Relaxed point defects in Al3BC (Pnma)

Each is one defect in a periodic cell, named by the atoms that it adds and removes. Nearby atoms may have rearranged, and its site needn't be the most stable one. Unless it was free, the lattice is the bulk crystal's, which may come from another functional.

One interstitial H atom (Al72B24C24H, charge +1), relaxed in r2SCAN:
121
Lattice="0 0 12.054 0 10.4595 6.027 -11.4796 0 6.027" pbc="T T T"
C -2.89 0.871 2.509
Al -0.887 0.871 2.584
H -6.832 0.835 4.525
B -5.61 0.872 4.532
Al -2.864 0.87 4.516
Al -3.125 4.359 4.507
Al -0.84 6.099 5.434
C -2.844 2.606 5.514
Al -0.831 2.645 5.451
C -2.837 6.097 5.511
Al -4.828 2.618 5.641
Al -6.64 4.36 6.434
Al -6.635 0.869 6.54
Al -10.624 0.872 6.639
C -8.625 0.871 6.556
B -5.889 2.615 7.54
Al -2.608 2.613 7.535
B -0.156 2.619 7.545
B -5.896 6.097 7.533
Al -2.604 6.098 7.523
B -0.157 6.103 7.547
Al -2.614 9.581 7.525
B -0.151 9.587 7.544
Al -8.371 2.624 7.556
Al -4.87 7.821 8.431
Al -4.867 0.871 8.476
C -2.876 0.871 8.535
Al -4.885 4.36 8.452
C -2.889 4.357 8.525
C -2.882 7.841 8.524
Al -0.886 0.871 8.649
Al -0.9 4.363 8.649
Al -0.894 7.842 8.649
Al -10.569 6.099 9.446
Al -10.577 2.609 9.453
C -8.584 2.613 9.57
Al -6.582 2.618 9.647
C -8.579 6.098 9.571
Al -6.582 6.095 9.643
Al -6.578 9.493 9.591
B -11.372 0.87 10.547
Al -3.099 0.871 10.547
B -11.308 4.359 10.55
Al -3.111 4.358 10.539
B -11.313 7.84 10.548
Al -3.121 7.841 10.534
Al -8.818 0.871 10.565
B -5.577 0.872 10.564
Al -8.861 4.356 10.571
B -5.571 4.357 10.56
Al -8.866 7.839 10.572
B -5.562 7.84 10.556
C -2.832 2.614 11.54
Al -0.833 2.617 11.462
C -2.838 6.104 11.538
Al -0.84 6.101 11.461
C -2.84 9.594 11.541
Al -0.83 9.556 11.48
Al -4.825 2.616 11.657
Al -4.828 6.097 11.663
Al -4.822 9.583 11.664
Al -6.638 0.872 12.464
Al -6.641 4.358 12.457
Al -6.64 7.845 12.461
Al -10.638 0.871 12.645
C -8.636 0.871 12.575
C -8.629 4.359 12.583
C -8.631 7.841 12.582
Al -10.623 4.37 12.663
Al -10.631 7.837 12.657
Al -2.605 6.103 13.55
Al -8.37 2.613 13.575
B -5.886 2.617 13.559
Al -2.611 2.621 13.552
B -0.153 2.616 13.57
Al -8.35 6.101 13.585
B -5.897 6.104 13.559
B -0.157 6.099 13.574
Al -8.384 9.579 13.582
B -5.883 9.585 13.565
Al -2.611 9.588 13.563
B -0.155 9.583 13.573
Al -4.88 0.871 14.474
Al -4.87 4.38 14.46
Al -4.884 7.841 14.48
C -2.882 4.36 14.552
C -2.889 7.844 14.553
Al -0.894 4.359 14.676
Al -0.9 7.838 14.675
Al -10.57 2.636 15.465
Al -10.567 6.101 15.472
Al -10.577 9.592 15.482
C -8.572 2.618 15.596
Al -6.575 2.702 15.623
C -8.577 6.103 15.597
C -8.583 9.589 15.596
Al -6.58 6.106 15.671
Al -6.582 9.584 15.67
B -11.287 0.871 16.572
Al -8.932 0.873 16.596
B -11.311 4.361 16.574
Al -8.863 4.363 16.6
B -5.56 4.363 16.585
B -11.309 7.842 16.577
Al -8.861 7.844 16.597
B -5.572 7.847 16.587
Al -3.11 7.843 16.566
Al -0.833 9.586 17.49
C -2.832 9.588 17.567
Al -4.827 6.107 17.69
Al -4.826 9.586 17.682
Al -6.641 7.845 18.485
C -8.63 4.362 18.611
C -8.629 7.844 18.609
Al -10.629 4.363 18.684
Al -10.623 7.831 18.69
Al -8.352 6.103 19.613
Al -8.376 9.59 19.601
B -5.886 9.585 19.586
Al -10.572 9.565 21.492
C -8.575 9.584 21.622

One interstitial H atom (Al72B24C24H, charge -1), loosely relaxed in r2SCAN:
121
Lattice="0 0 12.054 0 10.4595 6.027 -11.4796 0 6.027" pbc="T T T"
C -2.911 0.869 2.473
Al -0.941 0.87 2.613
B -5.558 0.87 4.513
Al -3.122 0.87 4.496
Al -3.121 4.36 4.501
Al -0.839 2.613 5.414
Al -0.835 6.097 5.425
C -2.843 2.618 5.498
C -2.838 6.1 5.503
Al -4.831 2.619 5.62
Al -6.624 0.869 6.399
Al -6.647 4.358 6.421
C -8.589 0.869 6.502
Al -10.58 0.87 6.773
Al -8.332 2.6 7.545
B -5.893 2.614 7.521
Al -2.604 2.614 7.509
B -0.165 2.616 7.54
B -5.905 6.099 7.522
Al -2.604 6.1 7.517
B -0.162 6.101 7.538
Al -2.604 9.572 7.504
B -0.232 9.564 7.523
Al -4.893 0.87 8.436
Al -4.889 4.358 8.437
Al -4.899 7.841 8.44
H -10.037 0.869 8.487
C -2.894 0.869 8.509
C -2.891 4.356 8.513
C -2.904 7.834 8.519
Al -0.898 0.87 8.643
Al -0.899 4.357 8.643
Al -0.902 7.852 8.648
Al -10.548 2.505 9.361
Al -10.578 6.095 9.437
C -8.559 2.633 9.569
Al -6.576 2.62 9.639
C -8.585 6.1 9.559
Al -6.589 6.095 9.634
Al -6.588 9.59 9.632
Al -8.864 0.87 10.545
B -5.575 0.87 10.549
Al -3.129 0.87 10.522
B -11.302 4.342 10.53
Al -3.12 4.354 10.528
B -11.314 7.844 10.541
B -5.582 7.84 10.549
Al -3.12 7.838 10.528
B -11.374 0.869 10.58
Al -8.895 4.349 10.554
B -5.565 4.359 10.55
Al -8.871 7.843 10.559
Al -0.839 9.587 11.441
C -2.846 2.61 11.516
Al -0.837 2.587 11.459
C -2.838 6.098 11.531
Al -0.835 6.102 11.453
C -2.843 9.581 11.524
Al -4.83 9.579 11.645
Al -4.833 2.611 11.653
Al -4.832 6.098 11.652
Al -6.652 0.869 12.445
Al -6.649 4.356 12.443
Al -6.647 7.841 12.447
Al -10.648 0.87 12.638
C -8.643 0.869 12.571
Al -10.64 4.353 12.646
C -8.64 4.358 12.571
C -8.638 7.845 12.573
Al -10.642 7.861 12.654
B -5.909 2.613 13.547
Al -2.605 2.626 13.532
B -0.233 2.636 13.55
B -5.905 6.099 13.549
Al -2.604 6.099 13.544
B -5.892 9.583 13.547
Al -2.604 9.585 13.536
Al -8.364 2.613 13.57
Al -8.365 6.1 13.571
B -0.162 6.099 13.566
Al -8.333 9.598 13.572
B -0.165 9.583 13.567
Al -4.896 0.869 14.459
Al -4.899 4.357 14.467
C -2.904 4.365 14.546
Al -4.889 7.84 14.463
C -2.891 7.843 14.54
Al -0.902 4.347 14.677
Al -0.899 7.842 14.669
Al -10.55 9.693 15.39
Al -10.579 2.611 15.468
Al -10.578 6.103 15.464
C -8.586 2.613 15.583
C -8.586 6.099 15.585
C -8.56 9.566 15.596
Al -6.588 2.609 15.66
Al -6.589 6.103 15.661
Al -6.577 9.579 15.664
B -11.301 0.87 16.575
Al -8.888 0.87 16.587
B -11.314 4.354 16.569
Al -8.871 4.356 16.586
B -5.582 4.359 16.576
Al -8.894 7.849 16.581
B -5.565 7.84 16.576
Al -3.119 7.844 16.555
B -11.303 7.855 16.557
C -2.845 9.588 17.543
Al -0.836 9.613 17.486
Al -4.832 6.101 17.679
Al -4.832 9.588 17.679
Al -6.649 7.842 18.47
C -8.638 4.353 18.6
C -8.64 7.841 18.598
Al -10.642 4.337 18.682
Al -10.64 7.845 18.672
Al -8.365 6.098 19.598
Al -8.364 9.586 19.598
B -5.909 9.584 19.574
Al -10.58 9.588 21.495
C -8.586 9.586 21.61
